Relaxed surfaces of Cu3Ga3In2P2S6 (I-43m)

Miller indices refer to the conventional cell with roughly a = 10.9 Å. A slab's termination, or an adsorbate's site, needn't be the most stable one. Unless it was free, the lattice is the bulk crystal's, which may come from another functional.

A (110) slab (12 Cu, 12 Ga, 8 In, 8 P and 24 S atoms), relaxed in r2SCAN+rVV10 with the first 32 atoms held:
64
Lattice="9.4206 0 0 -3.1402 8.8818 0 0 0 28.0249" pbc="T T F"
P 2.33 0 11.115
In 4.831 0 11.115
P -0.777 2.196 11.115
Ga 1.581 2.235 11.115
S 5.34 4.446 11.115
In -1.61 4.555 11.115
S 2.412 6.517 11.115
Ga 4.7 6.647 11.115
S 2.405 3.401 12.908
Cu 4.71 3.331 13.038
Cu 1.57 5.551 13.038
P 5.504 7.784 13.017
Ga 7.84 1.118 13.05
Ga -1.56 7.764 13.05
S 5.552 1.183 13.163
S -0.736 5.628 13.163
In 1.53 2.163 14.862
Cu 4.71 0 14.961
S 8.48 2.218 14.956
S 5.545 4.294 14.965
Cu -1.57 4.441 14.961
S 2.2 6.659 14.965
S -0.736 8.735 14.956
In 4.67 6.604 15.059
S 5.545 1.188 16.758
S -0.729 5.624 16.758
Cu 7.851 1.11 16.884
P 2.364 3.343 16.905
Ga 4.721 3.323 16.871
Ga 1.56 5.559 16.871
Cu -1.57 7.772 16.884
S 5.545 7.842 17.013
S 5.465 4.132 6.983
S 2.074 6.53 6.983
S 8.452 2.238 7.268
S -0.708 8.715 7.268
In 4.361 6.167 7.535
In 1.386 1.96 7.733
Cu 7.49 4.232 7.831
Cu 1.493 8.472 7.831
S 5.542 1.209 9.068
Cu 4.831 3.474 9.066
S -0.707 5.628 9.068
Cu 1.664 5.713 9.066
Ga 7.825 1.092 9.166
Ga -1.579 7.741 9.166
P 5.478 7.747 9.173
S 2.444 3.457 9.325
S 2.237 0.046 18.764
S -0.703 2.125 18.764
P 5.469 4.49 18.783
P 2.41 6.653 18.783
In 4.704 0.124 18.854
Ga 1.587 2.244 18.876
In -1.451 4.476 18.854
Ga 4.772 6.749 18.897
Cu 7.658 0.789 20.215
Cu -1.809 7.483 20.215
Ga 4.45 3.141 20.352
Ga 1.478 5.243 20.352
S 5.457 7.717 20.77
S 5.568 1.271 20.899
S -0.658 5.673 20.899
P 2.241 3.17 20.984

A (110) slab (12 Cu, 12 Ga, 8 In, 8 P and 24 S atoms), relaxed in r2SCAN+rVV10:
64
Lattice="9.4206 0 0 -3.1402 8.8818 0 0 0 29.7238" pbc="T T F"
S 2.166 6.604 7.051
S 5.6 4.275 7.199
In 4.528 6.335 7.599
Cu 2.113 8.531 7.913
P 2.213 3.204 8.799
S -0.72 5.67 8.842
Ga 4.513 3.431 9.015
Ga 1.541 5.427 9.047
S 5.618 1.355 9.106
S 5.583 7.875 9.232
Cu -1.619 7.524 9.62
Cu 7.725 0.928 9.68
Ga 1.631 2.369 10.878
In -1.489 4.54 10.894
P 5.427 4.454 10.986
P 2.351 6.634 10.963
S 2.215 0.128 11.094
In 4.675 0.112 11.086
S -0.664 2.214 11.137
Ga 4.698 6.679 11.088
S 5.535 7.884 12.837
P 2.372 3.388 12.887
Ga 1.553 5.589 12.923
Cu 7.85 1.157 12.979
Ga 4.72 3.376 12.951
S -0.741 5.653 13.006
Cu -1.577 7.799 12.955
S 5.549 1.235 13.101
Cu -1.567 4.496 14.819
In 4.658 6.642 14.81
S 2.189 6.71 14.822
Cu 4.713 0.055 14.904
In 1.518 2.201 14.914
S 8.47 2.269 14.902
S 5.55 4.338 14.855
S -0.731 8.779 14.869
S -0.731 5.676 16.622
S 5.539 1.212 16.718
Cu 1.57 5.598 16.745
Ga 7.834 1.148 16.8
Cu 4.704 3.358 16.768
Ga -1.56 7.817 16.772
P 5.513 7.829 16.837
S 2.395 3.443 16.887
Ga 1.558 2.238 18.636
In -1.606 4.553 18.637
S 5.356 4.569 18.63
S 2.477 6.655 18.586
P 2.287 0.013 18.738
In 4.791 0.099 18.83
P 8.632 2.193 18.761
Ga 4.771 6.81 18.846
Cu 1.444 5.369 20.043
Cu 4.661 3.083 20.104
S 2.442 3.434 20.492
S -0.663 5.796 20.618
Ga 7.821 0.986 20.676
Ga -1.767 7.872 20.709
S 5.56 1.229 20.882
P 5.353 7.644 20.925
Cu -1.027 4.09 21.811
In 1.388 1.894 22.125
S -0.681 8.716 22.525
S 8.447 2.163 22.673

A (211) slab (18 Cu, 18 Ga, 12 In, 12 P and 36 S atoms), relaxed in r2SCAN+rVV10 with the first 32 atoms held:
96
Lattice="9.4206 0 0 0 15.3838 0 0 0 26.7697" pbc="T T F"
S 2.405 3.85 11.611
S 2.405 11.534 11.611
S 2.2 0 11.763
Cu 4.71 3.846 11.758
P 2.33 7.692 11.758
In 4.831 7.692 11.758
Cu 4.71 11.538 11.758
In 4.67 0 11.872
Cu 7.851 1.923 12.868
S 5.545 2.048 12.946
S 5.552 5.644 12.941
Ga 7.84 5.756 12.876
Ga 7.84 9.628 12.876
S 5.552 9.74 12.941
S 5.545 13.335 12.946
Cu 7.851 13.461 12.868
S 8.692 0 13.834
In 1.53 3.945 13.922
In 1.53 11.439 13.922
Ga 1.56 0 13.964
S 8.48 3.85 13.976
Ga 1.581 7.692 13.993
P 8.644 7.692 13.954
S 8.48 11.534 13.976
P 2.364 1.902 15.101
Ga 4.721 1.936 15.081
Cu 4.71 5.769 15.089
Cu 4.71 9.615 15.089
Ga 4.721 13.448 15.081
P 2.364 13.482 15.101
S 2.405 5.899 15.159
S 2.405 9.485 15.159
In 1.359 7.692 6.467
S 8.687 2.69 7.157
S 8.275 7.692 7.226
S 8.687 12.693 7.157
P 8.634 0 7.271
Cu 1.028 3.835 7.841
Cu 1.028 11.549 7.841
In 1.504 0 8.056
S 2.543 2.147 8.449
S 2.172 5.671 8.42
S 2.172 9.713 8.42
S 2.543 13.237 8.449
Ga 4.659 1.988 9.04
Cu 4.334 5.79 8.957
Cu 4.334 9.594 8.957
Ga 4.659 13.396 9.04
In 8.051 3.728 9.293
Ga 7.877 7.692 9.34
In 8.051 11.656 9.293
S 5.458 7.692 9.366
P 5.693 0 9.54
S 5.498 3.949 9.54
S 5.498 11.434 9.54
Ga 8.096 0 9.566
Cu 1.593 1.937 10.616
Ga 1.528 5.788 10.589
P 8.592 5.801 10.638
Ga 1.528 9.595 10.589
P 8.592 9.583 10.638
Cu 1.593 13.446 10.616
S 8.721 1.817 10.785
S 8.721 13.567 10.785
P 5.407 0 16.24
In 7.896 0 16.153
S 5.435 3.855 16.155
Cu 7.718 3.99 16.226
S 5.339 7.692 16.219
In 7.77 7.692 16.249
Cu 7.718 11.394 16.226
S 5.435 11.529 16.155
S 8.798 2.083 17.153
S 8.965 5.725 17.241
S 8.965 9.659 17.241
S 8.798 13.301 17.153
Ga 1.717 1.828 17.403
Cu 1.932 5.84 17.405
Cu 1.932 9.544 17.405
Ga 1.717 13.556 17.403
Ga 7.222 5.194 18.43
Ga 7.222 10.19 18.43
Ga 4.541 0 18.494
S 2.048 3.812 18.479
Ga 4.715 7.692 18.484
S 2.048 11.571 18.479
Cu 7.264 2.097 18.619
In 4.45 3.828 18.581
S 2.487 7.692 18.564
In 4.45 11.556 18.581
Cu 7.264 13.287 18.619
P 2.225 0 18.732
S 5.437 1.798 19.675
P 5.555 5.783 19.747
P 5.555 9.601 19.747
S 5.437 13.586 19.675
